Relaxed point defects in Ba2Bi2O5 (Pnma)

Each is one defect in a periodic cell, named by the atoms that it adds and removes. Nearby atoms may have rearranged, and its site needn't be the most stable one. Unless it was free, the lattice is the bulk crystal's, which may come from another functional.

Ba in place of one O atom (Ba17Bi16O39, charge -3, atomic moments summing to 0.6 μB), loosely relaxed in r2SCAN:
72
Lattice="0 6.4709 -8.1044 0 -6.4709 -8.1044 -14.7853 0 0" pbc="T T T"
O -1.602 0.036 -15.214
O -5.915 -0.025 -15.08
O -13.517 -0.161 -13.35
Bi -12.068 -1.679 -13.227
Ba -6.624 1.645 -13.158
O -3.959 -1.809 -13.145
Ba -0.975 -1.667 -13.141
Bi -10.286 1.385 -13.093
O -8.712 0.048 -13.048
Ba -13.711 1.741 -11.256
O -6.071 3.438 -11.273
O -5.892 -0.037 -11.218
Bi -2.792 1.66 -11.204
O -1.315 3.09 -11.196
Bi -4.548 -1.585 -11.102
O -1.507 0.067 -11.108
O -1.352 -3.378 -11.02
O -5.995 -3.045 -11.039
Ba -8.346 -1.675 -11.021
O -10.846 1.241 -10.974
Bi -12.167 -1.279 -9.968
Bi -10.069 -4.838 -9.556
Ba -6.395 1.717 -9.165
O -3.46 1.823 -9.179
O -8.787 3.099 -9.193
Bi -12.022 4.829 -9.225
O -3.535 -4.861 -9.136
Ba -6.445 -4.801 -9.053
Ba -0.805 -1.604 -9.112
O -13.584 0.062 -9.143
Ba -0.888 4.762 -9.126
O -13.133 -3.013 -8.979
O -8.517 0.142 -8.981
O -13.454 3.293 -9.048
Bi -10.111 1.493 -8.899
O -8.733 -3.212 -8.732
Ba -14.068 -4.998 -7.177
O -1.517 -3.367 -7.161
Ba -11.221 -2.698 -7.21
O -1.594 0.068 -7.169
O -6.016 3.426 -7.158
Bi -2.94 -4.865 -7.092
Bi -4.36 -1.599 -7.06
O -5.687 -0.01 -7.084
Ba -13.871 1.603 -7.085
Bi -2.891 1.669 -7.118
O -1.414 3.097 -7.088
O -11.352 4.747 -7.146
Ba -8.508 4.858 -7.108
Bi -4.582 4.888 -7.087
O -5.814 -3.073 -6.959
Ba -7.973 -1.459 -6.96
O -13.204 -3.223 -5.523
O -9.041 -3.383 -5.139
Ba -0.931 -1.631 -5.096
O -13.673 -0.042 -5.052
O -8.552 3.228 -5.071
O -13.503 3.289 -5.099
O -3.81 -1.557 -5.005
O -8.526 0.245 -5.025
Ba -6.396 1.78 -5.048
Bi -10.069 1.667 -4.752
Bi -12.215 -1.457 -4.365
Ba -8.483 -1.547 -3.07
O -5.915 -0.028 -3.072
O -11.045 0.182 -3.133
Bi -4.606 -1.593 -3.013
Ba -13.74 1.588 -2.98
Bi -2.782 1.614 -3.035
O -1.427 0.082 -2.946
O -8.588 0.162 -1.102
O -13.52 -0.189 -0.954

Ba in place of one Bi atom (Ba17Bi15O40, charge -1), loosely relaxed in r2SCAN:
72
Lattice="0 6.4709 -8.1044 0 -6.4709 -8.1044 -14.7853 0 0" pbc="T T T"
O -1.456 0.121 -15.205
O -6.018 -0.108 -15.135
O -3.906 -1.612 -13.19
Ba -0.987 -1.616 -13.157
O -13.415 -0.126 -13.199
Bi -10.238 1.593 -13.175
Ba -6.517 1.633 -13.162
Bi -12.013 -1.62 -13.142
O -8.785 0.132 -13.124
O -5.935 -3.123 -11.202
Ba -8.225 -1.616 -11.171
Bi -4.528 -1.614 -11.153
O -5.935 -0.107 -11.2
O -5.945 3.357 -11.187
O -1.412 -3.334 -11.084
O -1.413 0.101 -11.08
Ba -13.821 1.634 -11.11
Bi -2.794 1.629 -11.122
O -10.849 1.679 -11.139
O -1.42 3.144 -10.988
Bi -11.89 -1.619 -9.258
O -8.695 -3.372 -9.234
O -8.696 0.137 -9.231
O -8.741 3.137 -9.162
Ba -6.369 -4.854 -9.124
Bi -10.133 -4.843 -9.123
O -3.515 -4.834 -9.104
O -13.308 -3.119 -9.063
Ba -0.8 -1.617 -9.099
O -13.306 -0.117 -9.061
Bi -10.134 1.609 -9.123
Ba -6.369 1.622 -9.125
O -3.517 1.607 -9.103
Bi -11.921 4.85 -9.077
O -13.318 3.349 -9.022
Ba -0.828 4.853 -9.048
O -11.074 -1.625 -7.358
O -1.447 -3.328 -7.165
O -1.45 0.095 -7.165
Bi -2.843 -4.828 -7.069
Ba -8.397 -1.618 -7.147
Bi -4.615 -1.617 -7.104
Bi -2.845 1.595 -7.069
O -1.458 3.117 -7.098
O -11.252 4.851 -7.055
Ba -8.383 4.853 -7.081
Bi -4.613 4.855 -7.098
Ba -13.905 -4.784 -7.041
O -6.015 -3.131 -7.042
O -6.015 -0.101 -7.046
Ba -13.908 1.551 -7.044
O -6.018 3.347 -7.027
O -3.929 -1.613 -5.086
Bi -10.236 1.64 -5.069
Ba -6.516 1.603 -5.057
O -13.414 3.356 -5.092
O -13.566 -3.269 -5.004
O -8.886 -3.315 -5.023
Ba -0.867 -1.619 -5.026
O -13.567 0.032 -5.007
O -8.886 0.075 -5.024
O -8.784 3.101 -5.018
Ba -11.791 -1.619 -4.939
O -5.945 -0.116 -3.081
Ba -8.215 -1.617 -3.029
Bi -4.519 -1.615 -3.049
O -10.849 1.548 -3.035
Ba -13.82 1.601 -3.003
Bi -2.792 1.608 -3.017
O -1.418 0.093 -2.882
O -8.741 0.099 -1.053
O -13.316 -0.118 -0.918

Bi in place of one O atom (Ba16Bi17O39, charge +1), loosely relaxed in r2SCAN:
72
Lattice="0 6.4709 -8.1044 0 -6.4709 -8.1044 -14.7853 0 0" pbc="T T T"
O -1.569 0.064 -15.21
O -5.989 -0.081 -15.148
O -3.928 -1.71 -13.191
O -13.494 -0.135 -13.206
Ba -6.538 1.622 -13.196
Bi -12.064 -1.643 -13.14
Ba -1.045 -1.64 -13.129
O -8.716 0.097 -13.128
Bi -10.286 1.42 -13.062
O -5.992 3.388 -11.275
O -5.982 -3.091 -11.158
Bi -4.552 -1.607 -11.156
O -5.923 -0.076 -11.234
Ba -13.809 1.69 -11.197
Bi -2.762 1.66 -11.181
O -1.326 3.149 -11.192
Ba -8.235 -1.607 -11.136
O -1.386 0.138 -11.067
O -1.329 -3.319 -10.975
O -10.873 1.255 -10.98
Bi -11.988 -1.307 -9.667
O -8.748 3.136 -9.261
Bi -10.147 -4.985 -9.223
O -8.881 -3.347 -9.16
O -13.477 0.022 -9.163
Ba -6.332 1.67 -9.174
O -3.441 1.783 -9.158
Ba -6.379 -4.856 -9.145
O -3.514 -4.834 -9.119
Ba -0.881 -1.554 -9.054
O -8.613 0.128 -9.091
O -13.411 3.349 -9.098
Bi -11.994 4.848 -9.107
Ba -0.942 4.828 -9.12
Bi -10.071 1.584 -9.015
O -13.106 -2.947 -8.639
Ba -14.1 -5.049 -7.076
Bi -2.912 -4.839 -7.076
O -1.455 -3.367 -7.108
O -5.946 -3.1 -7.057
Bi -11.51 -2.631 -7.062
Ba -8.146 -1.586 -7.117
Bi -4.511 -1.609 -7.12
O -5.888 -0.077 -7.093
O -1.495 0.138 -7.139
Ba -13.925 1.66 -7.085
Bi -2.862 1.684 -7.103
O -1.4 3.13 -7.103
O -6.049 3.375 -7.087
O -11.357 4.805 -7.069
Ba -8.385 4.85 -7.115
Bi -4.618 4.857 -7.114
O -13.097 -3.054 -5.383
O -8.732 0.133 -5.151
Bi -10.16 1.622 -5.168
O -9.116 -3.33 -5.093
O -3.867 -1.574 -5.088
Ba -1.06 -1.551 -5.081
Ba -6.448 1.661 -5.08
O -13.468 3.319 -5.065
O -13.611 0.004 -4.958
O -8.778 3.129 -5.003
Bi -12.084 -1.298 -4.513
O -10.868 1.405 -3.159
Ba -8.262 -1.608 -3.126
Bi -4.561 -1.603 -3.067
O -5.943 -0.084 -3.117
O -1.394 0.144 -2.963
Bi -2.767 1.671 -3.013
Ba -13.818 1.697 -2.935
O -8.649 0.077 -1.124
O -13.43 -0.119 -0.946

Bi in place of one O atom (Ba16Bi17O39, charge +3), loosely relaxed in r2SCAN:
72
Lattice="0 6.4709 -8.1044 0 -6.4709 -8.1044 -14.7853 0 0" pbc="T T T"
O -1.329 0.086 -15.253
O -6.192 -0.125 -15.219
O -3.968 -1.652 -13.315
Ba -1.03 -1.65 -13.181
Bi -10.228 1.592 -13.163
Ba -6.517 1.582 -13.185
O -13.46 -0.2 -13.073
O -8.841 0.084 -13.027
Bi -11.957 -1.584 -12.738
O -5.93 -3.135 -11.22
Bi -4.509 -1.648 -11.244
O -5.896 -0.131 -11.202
Ba -13.856 1.553 -11.193
Bi -2.769 1.64 -11.152
O -5.947 3.322 -11.204
O -1.299 -3.411 -11.15
Ba -8.207 -1.667 -11.105
O -1.421 0.086 -11.108
O -10.993 1.576 -11.136
O -1.297 3.1 -11.077
Bi -11.174 4.819 -9.834
O -9.368 3.41 -9.281
Ba -6.268 -4.812 -9.151
O -8.679 -3.607 -9.17
O -8.683 0.261 -9.207
Ba -6.302 1.571 -9.153
O -3.388 -5.033 -9.149
Bi -10.393 -4.755 -9.124
O -13.367 -3.137 -9.098
Ba -0.929 -1.672 -9.145
Bi -11.983 -1.614 -9.148
O -13.398 -0.111 -9.125
Bi -10.298 1.519 -9.128
O -3.402 1.841 -9.111
Ba -1.584 4.838 -9.126
Bi -13.095 4.694 -7.626
O -1.399 -3.394 -7.155
O -1.197 3.054 -7.182
Bi -4.804 4.834 -7.176
Bi -2.782 -4.911 -7.101
Ba -13.888 -4.805 -7.1
O -6.001 -3.132 -7.06
Ba -8.367 -1.638 -7.125
Bi -4.602 -1.621 -7.121
O -11.319 -1.531 -7.147
O -6.005 -0.115 -7.066
O -1.442 0.061 -7.137
Bi -2.738 1.661 -7.087
O -6.204 3.341 -7.113
Ba -13.894 1.314 -7
Ba -8.517 4.867 -7.008
O -11.292 5.209 -6.618
O -13.179 3.356 -5.336
O -13.407 -3.199 -5.142
Bi -11.989 -1.698 -5.124
Ba -1.012 -1.686 -5.068
O -3.902 -1.631 -5.101
Bi -10.251 1.607 -5.077
Ba -6.54 1.626 -5.092
O -8.821 -3.364 -5.041
O -13.418 -0.208 -5.04
O -8.827 0.108 -5.021
O -8.883 3.142 -5.021
Ba -8.115 -1.635 -3.202
Bi -4.571 -1.62 -3.093
O -5.961 -0.106 -3.1
Bi -2.712 1.562 -3.081
O -10.963 1.799 -3.057
O -1.302 0.056 -2.985
Ba -13.766 1.535 -3.022
O -9.586 -0.269 -1.149
O -12.722 -0.144 -0.986

Bi in place of one O atom (Ba16Bi17O39, charge +5), loosely relaxed in r2SCAN:
72
Lattice="0 6.4709 -8.1044 0 -6.4709 -8.1044 -14.7853 0 0" pbc="T T T"
O -6.059 -0.122 -15.173
O -1.628 0.195 -15.034
Bi -11.938 -1.623 -13.287
O -3.93 -1.785 -13.243
Ba -1.103 -1.55 -13.165
O -13.382 -0.2 -13.236
Bi -10.199 1.58 -13.223
Ba -6.474 1.636 -13.207
O -8.838 0.055 -13.14
O -1.296 -3.331 -11.162
Bi -4.508 -1.602 -11.193
O -5.887 -0.083 -11.244
Ba -13.818 1.49 -11.227
O -10.946 1.549 -11.195
O -5.977 3.337 -11.187
O -5.928 -3.089 -11.14
Ba -8.17 -1.563 -11.114
O -1.35 0.144 -11.143
Bi -2.672 1.721 -11.072
O -1.22 3.184 -10.903
O -9.543 3.556 -9.276
Bi -11.008 5.099 -9.334
O -3.342 -5.088 -9.208
O -8.638 -3.423 -9.179
O -13.345 -0.21 -9.237
O -8.648 0.421 -9.216
Bi -10.334 1.545 -9.189
Ba -1.718 5.316 -9.2
Ba -6.264 -4.814 -9.139
Bi -10.273 -4.598 -9.058
Bi -11.97 -1.722 -9.107
Ba -0.945 -1.628 -9.146
Ba -6.156 1.567 -9.132
O -13.357 -3.233 -9.047
O -3.277 1.617 -9.013
O -13.892 5.699 -8.654
Bi -13.674 3.775 -7.984
O -0.94 3.343 -7.457
O -11.391 4.852 -7.281
O -1.482 -3.31 -7.172
Ba -14.071 -4.923 -7.096
Bi -2.969 -4.728 -7.102
O -5.983 -3.069 -7.094
Ba -8.299 -1.537 -7.108
Bi -4.598 -1.542 -7.11
O -1.133 0.17 -7.098
Bi -2.391 1.773 -7.114
O -6.118 3.332 -7.109
Bi -4.694 4.813 -7.122
O -11.563 -1.328 -7.022
O -6.029 -0.07 -7.009
Ba -8.302 4.818 -6.959
Ba -13.44 0.741 -6.824
O -13.357 3.412 -5.83
O -13.397 -3.299 -5.169
O -8.816 -3.363 -5.105
O -3.897 -1.634 -5.099
Bi -11.924 -1.903 -4.959
Ba -1.01 -1.737 -5.01
O -8.808 0.126 -4.978
Bi -10.213 1.614 -4.972
Ba -6.49 1.673 -5.043
O -8.867 3.159 -4.962
O -13.287 -0.396 -4.611
Ba -8.122 -1.657 -3.219
O -1.416 0.212 -3.242
Bi -2.806 1.733 -3.168
Bi -4.603 -1.601 -3.104
O -5.997 -0.094 -3.102
Ba -13.896 1.512 -2.944
O -10.961 1.697 -2.937
O -9.349 -0.087 -1.026

Bi in place of one O atom (Ba16Bi17O39, charge -1), loosely relaxed in r2SCAN:
72
Lattice="0 6.4709 -8.1044 0 -6.4709 -8.1044 -14.7853 0 0" pbc="T T T"
O -1.378 0.14 -15.266
O -6.013 -0.11 -15.173
Bi -12.011 -1.608 -13.167
O -3.904 -1.603 -13.224
Ba -0.966 -1.606 -13.217
O -13.42 -0.091 -13.243
Bi -10.118 1.632 -13.165
Ba -6.425 1.596 -13.164
O -8.708 0.112 -13.139
O -1.535 -3.33 -11.21
O -5.898 -3.114 -11.2
Ba -8.228 -1.626 -11.171
Bi -4.495 -1.609 -11.175
O -5.903 -0.108 -11.195
O -1.518 0.115 -11.197
Bi -2.865 1.669 -11.171
O -5.95 3.358 -11.165
Ba -13.891 1.607 -11.131
O -10.782 1.574 -11.121
O -1.45 3.142 -11.016
Bi -12.435 -1.61 -9.568
O -8.598 -3.359 -9.189
O -13.826 -3.113 -9.213
O -13.796 -0.101 -9.156
O -8.577 0.1 -9.165
Ba -6.356 -4.868 -9.138
Bi -10.08 -4.81 -9.124
O -3.504 -4.848 -9.136
Ba -1.19 -1.608 -9.138
Bi -10.081 1.526 -9.093
Ba -6.356 1.638 -9.137
O -3.512 1.625 -9.135
O -8.734 3.097 -9.144
O -13.335 3.339 -9.061
Bi -11.923 4.858 -9.11
Ba -0.804 4.868 -9.093
O -1.388 3.124 -7.164
Bi -2.889 -4.933 -7.09
Ba -13.925 -4.744 -7.097
O -1.613 -3.323 -7.082
O -5.705 -3.173 -7.069
Bi -11.033 -1.782 -7.108
Ba -7.847 -1.604 -7.083
Bi -4.33 -1.618 -7.076
O -5.688 -0.048 -7.067
O -1.622 0.111 -7.077
Ba -13.942 1.553 -7.097
Bi -2.899 1.721 -7.09
O -6.01 3.36 -7.066
Ba -8.404 4.847 -7.091
O -11.282 4.852 -7.075
Bi -4.615 4.862 -7.134
Bi -10.117 1.547 -5.092
Ba -6.424 1.646 -5.057
O -13.42 3.346 -5.133
O -8.643 -3.38 -5.011
O -13.759 -3.14 -4.958
O -3.899 -1.623 -5.003
Ba -1.146 -1.607 -5.02
O -13.724 -0.079 -5.015
O -8.615 0.119 -5.028
O -8.74 3.093 -5.045
Bi -12.385 -1.616 -4.614
O -5.946 -0.115 -3.063
O -10.778 1.607 -3.057
Bi -2.866 1.578 -3.071
Ba -8.268 -1.626 -3.032
Bi -4.546 -1.615 -2.975
Ba -13.888 1.628 -3.042
O -1.437 0.113 -2.925
O -13.329 -0.088 -0.954
O -8.704 0.109 -1.044

Bi in place of one O atom (Ba16Bi17O39, charge -3), loosely relaxed in r2SCAN:
72
Lattice="0 6.4709 -8.1044 0 -6.4709 -8.1044 -14.7853 0 0" pbc="T T T"
O -1.432 0.035 -15.321
O -6.105 -0.13 -15.172
O -11.071 0.384 -14.721
Bi -12.087 -1.441 -13.404
Ba -1.008 -1.697 -13.241
O -3.952 -1.618 -13.223
Ba -6.522 1.625 -13.155
O -13.687 -0.107 -13.12
O -8.691 0.13 -13.014
Bi -10.216 1.553 -12.991
O -6.013 -3.129 -11.239
Bi -4.578 -1.652 -11.178
O -5.921 -0.121 -11.206
Ba -13.674 1.526 -11.157
Bi -2.742 1.564 -11.168
O -1.408 -3.447 -11.139
Ba -8.392 -1.687 -11.13
O -1.442 -0.01 -11.09
O -5.954 3.332 -11.134
O -1.259 2.996 -11.016
O -10.877 1.058 -10.823
Bi -12.051 -1.568 -9.266
O -8.691 3.013 -9.262
O -3.514 1.533 -9.176
Ba -0.865 4.87 -9.157
Bi -10.161 -4.857 -9.054
Ba -6.425 -4.831 -9.134
O -3.499 -4.797 -9.124
O -13.454 -3.097 -9.118
Ba -0.958 -1.733 -9.114
O -8.445 -0.021 -9.106
Ba -6.379 1.575 -9.13
O -8.654 -3.357 -9.04
O -13.561 -0.132 -9.042
Bi -9.998 1.413 -8.924
Bi -12.277 3.717 -7.928
O -11.393 -1.547 -7.257
Ba -13.669 -5.025 -7.199
O -1.5 3.005 -7.205
Bi -2.811 -4.923 -7.099
O -1.411 -3.435 -7.118
O -6.013 -3.141 -7.07
Bi -4.544 -1.709 -7.084
O -1.724 -0.047 -7.062
Bi -2.998 1.591 -7.115
O -6.03 3.32 -7.051
Bi -4.687 4.86 -7.132
Ba -8.597 5.001 -7.123
Ba -8.402 -1.667 -7.033
O -5.818 -0.101 -6.939
Ba -14.186 1.272 -6.909
O -13.475 -3.264 -5.188
O -8.832 3.148 -5.21
O -13.551 3.34 -5.161
O -3.87 -1.943 -5.062
Bi -12.039 -1.764 -5.132
Ba -6.606 1.623 -5.078
O -8.695 -3.36 -5.038
Ba -0.995 -1.792 -5.032
O -13.514 -0.267 -5.034
Bi -10.283 1.685 -5.034
O -8.858 0.155 -4.922
O -5.81 -0.111 -3.149
O -1.736 -0.065 -3.061
Bi -2.913 1.611 -3.076
Ba -13.763 1.806 -3.136
Ba -8.22 -1.658 -3.041
Bi -4.491 -1.691 -3.035
O -10.762 2.154 -3.024
Bi -11.856 -0.994 -1.949
O -13.674 -0.024 -1.349
O -8.641 0.177 -1.134

Bi in place of one O atom (Ba16Bi17O39, charge +2, atomic moments summing to 0.7 μB), loosely relaxed in r2SCAN:
72
Lattice="0 6.4709 -8.1044 0 -6.4709 -8.1044 -14.7853 0 0" pbc="T T T"
O -1.527 0.057 -15.207
O -5.93 -0.078 -15.139
Bi -12.069 -1.686 -13.166
O -13.475 -0.16 -13.204
Ba -6.442 1.609 -13.192
O -3.961 -1.758 -13.143
Ba -1.059 -1.659 -13.132
O -8.653 0.211 -13.058
Bi -10.361 1.361 -13.033
O -6.063 3.411 -11.292
O -5.93 -0.071 -11.204
Bi -2.754 1.646 -11.188
Ba -13.818 1.662 -11.187
O -1.308 3.125 -11.208
O -6.056 -3.064 -11.074
Ba -8.271 -1.558 -11.096
Bi -4.58 -1.616 -11.106
O -1.391 0.115 -11.057
O -1.312 -3.345 -10.996
O -10.88 1.353 -10.955
Bi -11.893 -1.299 -9.635
Bi -10.304 -5.092 -9.256
O -13.469 -0.06 -9.18
Ba -6.329 1.707 -9.168
O -3.446 1.814 -9.173
O -8.751 3.221 -9.247
Ba -6.278 -4.883 -9.121
O -3.47 -4.826 -9.109
Ba -0.866 -1.59 -9.074
O -8.637 0.192 -9.068
O -13.432 3.301 -9.072
Bi -12.015 4.785 -9.101
Ba -0.967 4.801 -9.12
O -9.531 -3.142 -8.975
Bi -10.074 1.671 -8.994
O -12.882 -3.047 -8.85
O -1.521 0.103 -7.162
Ba -14.035 -5.06 -7.093
Bi -2.843 -4.83 -7.071
O -1.356 -3.39 -7.116
O -6.009 -3.078 -7.075
Bi -11.29 -2.838 -7.074
Bi -4.526 -1.625 -7.124
Ba -8.128 -1.484 -7.101
O -5.848 -0.045 -7.081
Ba -13.962 1.608 -7.09
Bi -2.876 1.66 -7.118
O -1.411 3.105 -7.092
O -6.065 3.4 -7.082
O -11.327 4.79 -7.075
Bi -4.586 4.833 -7.084
Ba -8.345 4.918 -7.102
O -9.515 -3.193 -5.257
O -12.865 -3.094 -5.33
O -8.688 0.199 -5.157
Bi -10.136 1.668 -5.197
O -3.879 -1.649 -5.093
Ba -1.068 -1.569 -5.086
Ba -6.419 1.715 -5.056
O -13.47 3.286 -5.091
O -13.588 -0.083 -4.986
O -8.787 3.2 -4.975
Bi -11.992 -1.288 -4.543
O -10.888 1.345 -3.217
Bi -4.579 -1.631 -3.077
Ba -8.274 -1.539 -3.126
O -5.919 -0.073 -3.122
O -1.406 0.119 -2.977
Ba -13.829 1.654 -2.964
Bi -2.761 1.66 -3.021
O -8.585 0.239 -1.154
O -13.428 -0.167 -0.964

Bi in place of one O atom (Ba16Bi17O39, charge +4, atomic moments summing to 0.7 μB), loosely relaxed in r2SCAN:
72
Lattice="0 6.4709 -8.1044 0 -6.4709 -8.1044 -14.7853 0 0" pbc="T T T"
O -1.008 0.02 -15.295
O -6.169 -0.143 -15.188
O -13.209 -0.239 -13.603
O -3.95 -1.666 -13.268
Ba -6.557 1.59 -13.178
Bi -10.27 1.651 -13.192
Ba -1.168 -1.752 -13.079
O -8.963 0.057 -13.099
Bi -11.528 -1.746 -12.939
Ba -13.807 1.412 -11.395
O -5.967 -3.137 -11.221
Bi -4.541 -1.65 -11.204
O -5.922 -0.128 -11.203
O -1.417 0.054 -11.169
O -10.988 1.59 -11.162
Bi -2.729 1.647 -11.174
O -6.051 3.328 -11.198
O -1.375 -3.447 -11.069
Ba -8.217 -1.607 -11.094
O -1.198 3.037 -11.102
Bi -11.224 4.886 -9.503
O -13.351 -2.999 -9.27
O -9.34 3.442 -9.256
O -8.667 -3.558 -9.231
Bi -11.952 -1.498 -9.184
O -13.381 -0.01 -9.152
O -8.679 0.289 -9.218
Bi -10.292 1.569 -9.152
Ba -1.627 4.755 -9.172
O -3.334 -5.274 -9.075
Ba -6.276 -4.832 -9.123
Bi -10.381 -4.703 -9.124
Ba -0.933 -1.612 -9.149
Ba -6.298 1.58 -9.143
O -3.356 1.886 -9.135
Bi -13.444 5.047 -7.269
Ba -13.764 -4.49 -7.193
O -1.397 -3.408 -7.199
O -1.428 0.081 -7.152
Bi -2.596 -5.07 -7.084
Bi -4.571 -1.686 -7.104
O -11.381 -1.633 -7.135
Ba -8.347 -1.619 -7.133
O -5.943 -0.145 -7.09
Bi -2.769 1.635 -7.092
O -1.27 3.076 -7.1
Bi -4.783 4.817 -7.14
O -6.013 -3.154 -7.047
Ba -13.889 1.423 -7.031
O -6.194 3.324 -7.044
O -11.295 4.795 -7
Ba -8.46 4.841 -7.029
O -13.053 3.337 -5.21
O -8.824 -3.343 -5.057
O -13.387 -3.128 -5.056
Ba -1.016 -1.661 -5.07
Bi -11.99 -1.622 -5.068
O -3.926 -1.643 -5.067
O -13.439 -0.154 -5.085
Bi -10.391 1.475 -5.08
Ba -6.386 1.546 -5.077
O -8.697 0.296 -5.045
O -9.561 3.398 -4.977
Ba -8.226 -1.589 -3.193
Bi -4.618 -1.674 -3.062
O -5.982 -0.134 -3.054
O -1.298 0.016 -3.002
Ba -13.785 1.541 -3.012
O -10.989 1.544 -3.041
Bi -2.743 1.483 -3.016
O -9.556 -0.203 -0.997
O -12.793 -0.054 -0.73

Bi in place of one O atom (Ba16Bi17O39, charge -2, atomic moments summing to 0.7 μB), loosely relaxed in r2SCAN:
72
Lattice="0 6.4709 -8.1044 0 -6.4709 -8.1044 -14.7853 0 0" pbc="T T T"
O -1.479 0.039 -15.255
O -5.966 -0.146 -15.178
O -3.923 -1.689 -13.211
Ba -1.097 -1.646 -13.185
O -8.801 0.011 -13.236
Bi -10.291 1.487 -13.152
Ba -6.61 1.555 -13.194
O -13.628 -0.094 -13.066
Bi -12.233 -1.641 -12.9
O -5.975 -0.174 -11.273
O -5.977 -3.182 -11.234
Ba -8.352 -1.725 -11.229
Bi -4.584 -1.67 -11.18
O -5.957 3.264 -11.214
O -1.502 -3.394 -11.101
O -1.422 0.035 -11.077
Ba -13.686 1.571 -11.129
Bi -2.731 1.601 -11.132
O -1.256 3.043 -10.965
O -10.925 1.318 -10.837
Bi -10.149 -4.928 -9.245
O -8.714 -3.387 -9.165
Bi -12.064 -1.567 -9.182
O -8.531 -0.078 -9.181
Ba -6.373 1.502 -9.162
O -8.626 2.968 -9.244
Ba -6.433 -4.885 -9.144
O -3.51 -4.848 -9.091
O -13.477 -3.075 -9.097
Ba -0.984 -1.701 -9.093
O -13.552 -0.108 -9.051
O -3.493 1.524 -9.141
Ba -0.904 4.892 -9.083
Bi -10.001 1.417 -8.96
Bi -11.862 3.847 -7.533
O -10.873 -4.886 -7.183
O -11.453 -1.379 -7.159
O -1.457 3.012 -7.183
Ba -8.308 4.823 -7.187
Ba -13.654 -4.933 -7.13
Bi -2.824 -4.886 -7.063
O -1.389 -3.425 -7.104
Ba -8.496 -1.748 -7.083
Bi -4.612 -1.743 -7.103
O -1.621 -0.016 -7.051
Bi -2.943 1.577 -7.088
O -5.947 3.284 -7.096
Bi -4.579 4.814 -7.141
O -6.089 -3.17 -7.042
O -5.894 -0.148 -7.008
Ba -14.102 1.325 -6.929
Bi -10.225 1.596 -5.259
O -8.745 3.056 -5.223
O -13.448 -3.195 -5.13
O -3.888 -1.84 -5.084
Bi -12.04 -1.681 -5.113
Ba -6.562 1.547 -5.089
O -8.87 -3.438 -5.013
Ba -1.019 -1.758 -5.014
O -13.54 -0.229 -5.004
O -8.818 0.054 -4.959
O -13.69 3.34 -5.02
O -11.001 2.043 -3.372
Ba -8.239 -1.712 -3.066
Bi -4.534 -1.728 -3.055
O -5.873 -0.173 -3.123
Ba -13.874 1.696 -3.052
O -1.569 0.011 -2.994
Bi -2.908 1.572 -3.034
Bi -11.939 -1.157 -1.795
O -13.622 -0.064 -1.176
O -8.619 0.067 -1.109

Bi in place of one Ba atom (Ba15Bi17O40, charge +3), loosely relaxed in r2SCAN:
72
Lattice="0 6.4709 -8.1044 0 -6.4709 -8.1044 -14.7853 0 0" pbc="T T T"
O -6.017 -0.153 -15.159
O -13.459 -0.052 -13.486
Bi -12.056 -1.599 -13.208
O -3.894 -1.582 -13.172
Ba -1.018 -1.606 -13.157
Bi -10.193 1.566 -13.192
O -8.843 0.021 -13.115
Ba -6.549 1.45 -13.105
O -5.919 -3.21 -11.217
O -5.979 -0.193 -11.154
Ba -13.763 1.615 -11.178
O -10.865 1.627 -11.165
Bi -2.716 1.677 -11.18
O -5.954 3.303 -11.195
O -1.396 -3.337 -11.103
Ba -8.282 -1.698 -11.14
Bi -4.55 -1.671 -11.133
O -1.329 0.147 -11.109
O -1.305 3.181 -11.08
O -3.439 -5.206 -9.195
Ba -6.434 -4.941 -9.158
Ba -0.951 -1.549 -9.151
O -8.763 0.053 -9.153
Ba -6.397 1.573 -9.158
O -3.463 1.709 -9.18
O -8.762 3.063 -9.178
Bi -10.134 -4.886 -9.082
O -8.694 -3.404 -9.107
Bi -12.092 -1.775 -9.075
O -13.405 -0.19 -9.088
Bi -10.17 1.564 -9.13
O -13.414 3.403 -9.128
Bi -11.961 4.857 -9.077
Ba -0.875 4.902 -9.105
O -13.575 -3.244 -8.811
O -2.638 -2.73 -7.325
O -0.976 -5.498 -7.184
Bi -3.003 -4.887 -7.195
O -5.742 -0.311 -7.17
Bi -13.662 -4.991 -7.115
O -11.306 -1.649 -7.102
Ba -8.491 -1.649 -7.103
O -1.541 0.134 -7.113
Ba -13.91 1.625 -7.105
Bi -2.867 1.719 -7.134
O -1.42 3.195 -7.146
O -11.304 4.651 -7.075
Ba -8.407 4.768 -7.086
Bi -4.637 4.799 -7.073
O -5.44 -3.491 -6.97
O -6.007 3.269 -7.021
Bi -4.432 -1.779 -6.721
O -13.571 -3.272 -5.4
O -8.754 -3.422 -5.103
Bi -12.103 -1.782 -5.135
Ba -0.954 -1.592 -5.069
O -13.414 -0.195 -5.12
O -8.827 0.052 -5.056
O -13.479 3.386 -5.062
Bi -10.233 1.569 -5.043
Ba -6.531 1.581 -5.044
O -8.802 3.047 -5.006
O -3.771 -1.464 -4.816
Ba -8.344 -1.693 -3.06
O -1.249 0.113 -3.06
Bi -2.714 1.554 -3.119
O -6.033 -0.184 -3.048
Ba -13.753 1.615 -2.995
O -10.862 1.608 -2.992
Bi -4.625 -1.64 -2.826
O -8.781 0.043 -1.058
O -13.351 -0.047 -0.742
